Relaxed structures: ScY on amorphous ZrO2

The learned potential PET-MAD made the oxide and the electrode by melting and quenching. DFT then relaxed the atoms toward forces of 0.1 eV/Å.

A periodic stack of oxide and electrode (O84Sc21Y21Zr42), relaxed in r2SCAN:
168
Lattice="10.5 0 0 0 10.5 0 0 0 25.2899" pbc="T T T"
O 10.263 8.258 0.06
Zr 6.459 8.498 0.26
Zr 3.839 0.014 0.404
Zr 7.834 1.832 0.607
O 10.498 5.141 0.787
Zr 3.655 3.367 0.959
O 7.316 3.863 1.122
O 5.703 6.649 1.138
O 6.924 10.466 1.105
O 9.74 2.443 1.176
O 1.753 2.887 1.229
O 1.981 0.034 1.377
Zr 9.579 6.724 1.357
O 4.752 8.961 1.363
O 2.232 7.506 1.752
O 7.914 8.178 1.787
O 4.495 1.693 1.901
O 10.184 10.408 2.086
O 3.778 4.911 2.376
Zr 4.047 7.254 2.363
Zr 0.701 1.895 2.619
Zr 8.223 9.927 2.631
O 7.725 1.631 2.773
Zr 1.429 9.035 2.87
O 10.333 7.681 3.006
O 8.565 5.71 3.067
Zr 8.048 3.728 3.273
O 3.41 8.989 3.441
Zr 5.692 1.288 3.616
O 10.02 3.222 3.626
O 6.033 3.315 3.86
O 6.559 9.933 3.889
O 2.002 3.02 4.029
O 1.373 0.394 4.061
O 4.202 6.789 4.444
Zr 3.551 4.712 4.455
Zr 9.033 7.158 4.56
O 9.041 9.357 4.56
O 4.194 0.558 4.894
O 1.403 8.452 5.03
O 7.206 7.525 5.339
O 8.216 3.618 5.353
O 1.83 5.283 5.385
Zr 3.442 8.95 5.437
Zr 2.473 1.665 5.482
Zr 0.173 3.782 5.517
O 6.727 1.254 5.702
O 4.149 3.051 5.72
O 9.883 5.753 5.781
Zr 0.159 10.031 5.803
O 10.469 1.621 5.862
Zr 7.252 9.579 5.873
Zr 6.175 3.78 6.006
Zr 5.412 6.749 6.304
Zr 1.126 6.922 6.599
O 5.317 9.133 6.617
O 2.378 10.369 6.647
Sc 5.017 0.88 6.856
O 1.743 3.068 6.886
O 3.259 7.416 6.875
O 8.905 10.207 6.99
Y 8.461 1.865 7.135
O 6.894 5.444 7.051
O 9.715 3.674 7.471
Sc 8.863 5.527 7.641
Sc 3.538 3.665 7.683
Sc 2.621 0.261 8.662
Sc 0.725 3.174 8.69
Y 9.683 8.935 8.672
Sc 3.383 6.712 8.823
Sc 5.6 8.907 8.936
Sc 6.033 5.218 8.984
Sc 5.458 2.039 9.56
Y 0.49 5.927 10.339
Y 8.547 3.599 10.563
Y 7.741 0.198 10.932
Sc 7.928 7.202 10.855
Y 0.664 1.002 11.128
Y 3.079 3.716 11.078
Y 1.963 8.656 11.136
Y 4.955 6.712 11.884
Y 4.388 0.113 12.043
Y 6.185 3.254 12.728
Sc 9.917 8.696 12.947
Sc 0.26 3.44 13.012
Y 1.923 6.155 13.425
Sc 8.713 1.385 13.866
Y 8.569 5.678 13.878
Y 6.951 8.813 13.948
Sc 3.181 3.031 14.232
Y 1.449 0.26 14.45
Sc 5.377 5.344 15.035
Y 3.787 8.363 15.005
Sc 5.475 0.861 15.12
Sc 0.513 7.859 16.17
Sc 0.59 3.215 16.358
Y 2.567 5.541 16.602
Y 8.979 10.315 16.718
Y 7.744 3.185 16.803
Sc 7.89 7.083 16.953
Sc 4.232 2.889 17.342
Y 1.806 0.268 17.749
O 9.682 3.712 17.768
O 6.024 3.737 17.943
O 1.149 7.087 17.958
Y 5.344 9.159 17.981
Sc 5.313 5.68 18.47
O 9.005 6.467 18.528
O 6.551 7.351 18.456
O 9.82 0.131 18.819
Zr 0.172 5.304 18.805
O 3.269 9.424 18.906
O 7.844 2.05 18.992
Zr 10 2.304 19.346
Zr 2.633 7.372 19.329
O 4.138 2.286 19.441
O 5.687 0.036 19.659
Zr 7.73 0.188 19.865
Zr 3.08 4.163 19.936
Zr 6.018 3.21 20.001
O 4.14 6.192 20.124
Zr 7.896 7.083 20.152
O 6.773 5.166 20.33
Zr 3.688 0.397 20.435
O 1.542 5.686 20.424
O 9.635 4.047 20.451
O 8.836 8.871 20.526
O 1.459 8.433 20.727
Zr 0.17 9.989 20.77
O 9.454 1.181 21.182
O 6.223 7.651 21.201
O 1.983 3.325 21.607
O 4.629 4.059 21.639
O 4.041 9.139 21.676
O 7.09 0.043 21.837
O 1.968 0.266 21.814
O 7.128 2.704 21.755
Zr 5.239 6.04 22.03
O 8.677 6.423 21.986
O 4.351 1.493 22.114
Zr 8.579 4.286 22.182
Zr 1.644 5.284 22.569
Zr 5.902 9.117 22.591
O 3.284 6.604 22.664
Zr 2.326 8.548 22.659
O 10.182 9.666 22.932
Zr 8.518 0.862 23.049
Zr 2.416 1.939 23.002
O 0.824 7.173 23.045
Zr 5.518 2.821 23.189
O 6.7 4.773 23.174
O 10.31 4.756 23.236
Zr 9.349 7.733 23.483
O 8.933 2.831 23.8
O 5.74 7.194 23.778
O 7.694 8.981 23.803
O 2.151 3.958 24.136
O 0.844 1.525 24.192
O 6.75 1.592 24.188
O 5.145 9.767 24.322
O 2.371 9.653 24.354
O 3.794 1.827 24.629
O 4.925 4.125 24.838
Zr 0.217 3.513 24.936
O 9.046 0.439 24.961
O 8.246 6.551 24.967
Zr 6.559 5.344 25.191
Zr 0.431 10.225 25.189

A periodic stack of oxide and electrode (O84Sc21Y21Zr42), relaxed in r2SCAN:
168
Lattice="10.5 0 0 0 10.5 0 0 0 25.0786" pbc="T T T"
Zr 7.98 2.264 0.101
Zr 3.229 8.608 0.172
Zr 6.075 6.433 0.282
Zr 2.075 5.718 0.425
O 0.529 0.89 0.474
O 6.003 1.72 0.734
Zr 2.001 2.353 0.74
O 8.351 0.458 1.019
O 6.148 4.522 0.962
O 4.057 6.63 1.034
O 6.578 8.692 1.069
O 7.992 6.552 1.168
O 1.9 7.634 1.532
O 3.491 1.23 1.742
Zr 4.879 3.268 1.849
O 2.812 4.106 1.837
Zr 5.534 0.023 1.885
O 8.949 2.728 1.931
Zr 8.974 4.849 1.908
O 9.34 8.863 1.92
O 0.423 5.119 1.996
Zr 9.944 0.79 2.291
O 3.96 9.234 2.358
O 1.065 2.118 2.658
O 5.895 6.701 2.799
Zr 7.575 7.893 2.851
O 0.886 9.954 3.018
Zr 3.82 7.265 3.062
Zr 0.569 7.907 3.072
O 5.626 1.76 3.2
O 6.814 9.763 3.384
Zr 2.585 0.514 3.579
O 7.713 4.395 3.562
O 9.273 6.861 3.604
Zr 1.74 4.104 3.678
O 4.877 4.229 3.695
O 2.1 6.236 3.715
O 2.99 2.532 4.168
O 9.043 1.114 4.294
O 10.442 3.915 4.614
Zr 6.231 5.481 4.628
Zr 8.646 3.084 4.913
O 4.222 0.332 4.97
Zr 4.815 2.483 5.019
O 4.418 6.816 5.017
O 7.065 7.459 5.003
Zr 7.364 10.492 5.185
O 1.533 0.702 5.379
O 8.989 9.228 5.513
Zr 9.181 7.15 5.703
O 6.821 1.877 5.769
O 2.319 4.651 5.777
Zr 2.119 6.909 5.798
O 8.139 5.073 5.949
O 5.562 4.217 6.198
Zr 10.315 0.163 6.293
Sc 5.503 7.889 6.487
Zr 2.943 10.251 6.593
O 9.704 2.474 6.675
Sc 0.563 4.119 6.742
O 0.2 6.149 6.661
O 3.449 8.277 6.902
O 6.486 9.704 6.861
O 3.948 2.054 7.054
Y 3.796 4.479 7.566
Sc 7.121 4.984 7.644
Y 5.853 1.138 7.963
Sc 8.013 9.222 8.421
Y 9.191 2.102 8.78
Y 10.488 6.761 8.83
Sc 3.177 7.611 8.816
Sc 2.711 1.763 8.883
Sc 0.754 9.909 9.147
Sc 6.149 6.904 9.995
Sc 1.542 4.236 10.061
Sc 5.923 3.573 10.356
Sc 8.748 4.732 10.721
Y 4.252 9.734 10.694
Y 7.226 0.581 11.668
Y 0.534 1.476 11.712
Sc 1.294 8.266 11.732
Sc 8.573 7.859 11.783
Sc 3.579 6.163 11.906
Sc 3.798 2.559 12.059
Sc 0.475 5.405 12.847
Y 6.432 5.267 13.114
Sc 5.537 8.42 13.589
Sc 2.875 10.46 13.634
Y 8.73 2.954 13.832
Y 9.983 9.973 14.265
Y 1.705 2.724 14.547
Y 2.238 7.464 14.708
Y 5.456 1.624 14.879
Y 8.722 6.705 14.938
Y 4.154 4.78 15.371
Y 7.281 9.661 16.42
Sc 7.303 4.081 16.746
Y 0.375 4.658 16.758
Sc 5.757 7.085 16.863
Y 3.824 10.064 17.368
Y 9.712 1.29 17.621
O 8.225 2.797 18.04
Y 2.856 2.791 18.058
Sc 2.85 6.714 18.06
O 0.873 6.193 18.368
Zr 6.324 1.728 18.505
Y 9.239 6.956 18.532
O 2.641 8.633 18.533
O 0.618 3.149 18.638
O 7.786 10.497 18.583
O 4.98 6.971 18.818
O 2.99 4.892 18.935
O 2.614 0.813 19.119
Zr 5.129 4.879 19.215
O 0.119 0.123 19.306
O 4.662 2.717 19.353
O 5.085 0.027 19.451
Zr 6.095 8.704 19.607
Zr 8.168 3.836 19.919
O 9.606 5.26 19.937
Zr 1.123 4.815 20.078
Zr 1.764 9.383 20.149
O 7.941 7.746 20.185
Zr 9.013 9.671 20.21
Zr 0.645 1.808 20.534
O 9.11 2.036 20.466
O 6.677 5.212 20.558
Zr 3.913 1.31 20.743
O 2.391 2.998 20.687
O 6.71 2.443 20.866
O 0.1 8.463 20.863
O 7.209 9.973 21.301
O 4.312 4.985 21.352
O 5.603 7.746 21.516
O 2.655 8.174 21.531
O 1.92 0.444 21.552
O 1.754 5.749 21.847
O 0.451 3.542 21.981
Zr 7.609 6.563 21.995
Zr 8.001 1.264 22.113
Zr 5.979 3.975 22.222
O 8.193 4.377 22.215
O 4.72 0.217 22.309
O 4.303 2.688 22.369
Zr 3.793 6.692 22.392
O 9.53 6.536 22.468
Zr 2.519 3.729 22.799
Zr 0.829 7.687 22.874
Zr 5.895 9.225 23.025
Zr 9.95 4.7 23.388
O 6.163 5.627 23.388
Zr 0.646 0.443 23.488
O 6.624 2.476 23.512
O 9.311 1.753 23.684
O 7.394 7.825 23.707
O 9.942 9.186 23.728
O 2.342 1.643 23.802
O 3.339 5.261 23.85
O 7.286 10.478 23.849
O 4.685 7.789 23.964
O 1.894 9.277 23.975
Zr 4.75 1.51 24.074
O 0.466 6.327 24.405
O 1.223 3.889 24.538
O 4.697 10.131 24.913
O 3.913 3.048 25.013
O 8.802 4.234 24.979
Zr 8.429 9.121 25.067

A periodic stack of oxide and electrode (O84Sc21Y21Zr42), relaxed in r2SCAN:
168
Lattice="10.5 0 0 0 10.5 0 0 0 25.2098" pbc="T T T"
O 4.741 2.76 0.037
Zr 7.076 5.922 0.291
Zr 3.74 7.489 0.431
O 5.056 9.162 0.463
O 2.731 0.637 0.591
Zr 8.951 9.303 0.551
Zr 9.609 4.047 0.734
O 8.903 1.992 0.78
O 1.207 2.863 0.854
O 5.217 6.263 1.14
O 2.082 8.391 1.081
Zr 6.77 2.494 1.227
O 7.393 7.907 1.236
O 0.132 0.068 1.329
O 0.727 5.152 1.644
O 9.949 7.945 1.613
O 5.354 0.961 1.935
O 8.54 5.596 1.851
O 3.324 3.947 2.034
O 6.304 4.348 2.069
O 8.086 10.151 2.18
Zr 6.051 9.477 2.261
Zr 2.081 10.217 2.327
Zr 1.122 6.923 2.368
O 3.357 6.832 2.548
Zr 9.475 1.231 2.797
O 9.862 3.33 2.811
Zr 4.634 5.126 2.947
Zr 1.462 3.595 3.054
Zr 8.409 7.376 3.088
O 4.027 9.478 3.133
O 7.572 2.11 3.17
O 1.003 1.319 3.394
Zr 7.981 4.18 3.352
O 6.353 8.027 3.616
O 1.578 8.626 3.767
Zr 4.329 1.155 3.928
O 10.239 6.797 3.914
O 1.951 5.365 4.012
O 6.19 0.072 4.312
O 5.564 3.35 4.353
O 7.696 5.954 4.376
Zr 3.465 7.825 4.357
O 3.082 2.772 4.541
O 4.503 5.997 4.843
O 8.703 8.643 4.838
O 9.19 1.065 4.952
O 0.641 3.433 5.111
Zr 7.175 1.754 5.277
O 8.206 3.622 5.431
Zr 1.554 1.484 5.469
Zr 0.137 8.079 5.49
Zr 6.704 8.929 5.477
O 3.314 0.33 5.553
Zr 1.573 5.094 6.045
O 2.078 7.385 6.025
O 4.618 8.462 5.977
O 0.76 9.976 6.003
Zr 4.479 3.541 6.156
Zr 7.925 5.484 6.419
O 5.622 1.971 6.625
O 10.144 5.715 6.603
Sc 9.789 3.152 6.71
O 6.883 7.31 6.738
O 7.336 10.313 6.812
Sc 9.438 0.171 6.869
Sc 4.925 6.577 6.924
O 6.07 4.806 7.082
O 3.397 5.133 7.156
Y 2.772 9.399 7.177
Y 6.063 0.894 8.436
Sc 1.584 2.139 8.601
Y 7.749 8.15 8.639
Y 10.089 5.67 8.984
Y 6.745 4.697 9.326
Y 3.163 4.841 9.376
Sc 8.879 2.259 9.648
Y 10.464 9.845 9.86
Y 3.094 0.098 10.696
Y 5.115 7.643 10.674
Sc 7.202 10.173 11.25
Y 5.261 2.527 11.518
Sc 0.832 3.118 11.513
Y 1.68 7.29 11.531
Sc 8.96 7.861 11.943
Y 8.391 4.814 12.553
Sc 8.513 1.843 12.719
Sc 4.286 5.215 12.886
Sc 0.546 10.287 13.147
Y 4.928 10.165 13.498
Y 2.854 2.134 14.098
Y 1.331 5.03 14.061
Y 6.5 7.094 14.077
Y 2.819 7.997 14.632
Y 8.048 9.949 14.728
Sc 6.051 2.711 14.849
Sc 9.927 7.347 14.829
Sc 10.073 2.498 15.112
Sc 7.947 4.948 16.226
Sc 4.411 5.222 16.358
Sc 4.204 0.308 16.671
Sc 0.671 10.097 16.763
Sc 5.571 8.142 16.931
Sc 1.266 6.218 17.223
Y 8.02 1.469 17.35
Y 1.896 2.807 17.389
Y 8.802 7.819 17.945
O 4.382 6.704 18.016
O 8.09 5.454 18.21
Sc 5.229 2.908 18.347
O 10.48 9.303 18.532
O 4.514 9.574 18.495
O 1.08 4.537 18.586
O 6.736 7.924 18.79
Zr 6.183 5.789 18.958
O 2.021 6.975 19.03
O 3.347 2.941 19.235
Zr 9.678 4.618 19.189
O 8.045 0.316 19.349
Zr 3.132 5.021 19.33
O 8.979 2.611 19.354
Zr 10.279 0.866 19.54
O 9.927 6.719 19.552
Zr 3.717 7.981 19.605
Zr 3.333 0.918 19.671
Zr 6.34 9.745 19.739
O 5.485 1.206 19.92
O 6.226 3.926 19.999
O 2.395 9.612 20.205
Zr 0.632 8.167 20.288
Zr 7.3 2.18 20.527
O 1.155 1.924 20.588
O 4.635 6.077 20.566
O 10.354 9.952 20.999
O 4.855 8.801 21.135
O 9.852 4.272 21.244
O 2.347 4.614 21.225
O 7.62 5.899 21.48
O 2.264 7.614 21.534
O 7.258 9.091 21.53
O 8.33 1.061 21.998
Zr 1.038 3.341 22.078
Zr 5.96 4.919 22.051
O 9.999 7.776 22.136
Zr 2.995 9.514 22.323
O 6.933 3.156 22.404
Zr 8.998 9.61 22.446
Zr 9.406 5.908 22.532
Zr 2.744 6.007 22.79
O 4.239 4.671 23.126
O 0.872 5.309 23.115
Zr 5.959 8.512 23.063
O 4.746 10.291 23.264
O 1.67 10.414 23.389
O 3.818 7.848 23.538
O 2.206 2.609 23.655
O 6.211 6.527 23.661
Zr 8.164 2.085 23.767
O 10.106 2.79 23.763
O 7.779 8.825 24.016
O 9.576 0.125 24.162
O 8.952 5.864 24.441
O 6.764 1.053 24.813
Zr 0.859 1.212 24.77
O 2.772 5.807 24.932
O 7.543 3.869 24.956
Zr 4.651 0.726 25.057
Zr 3.017 3.77 25.144
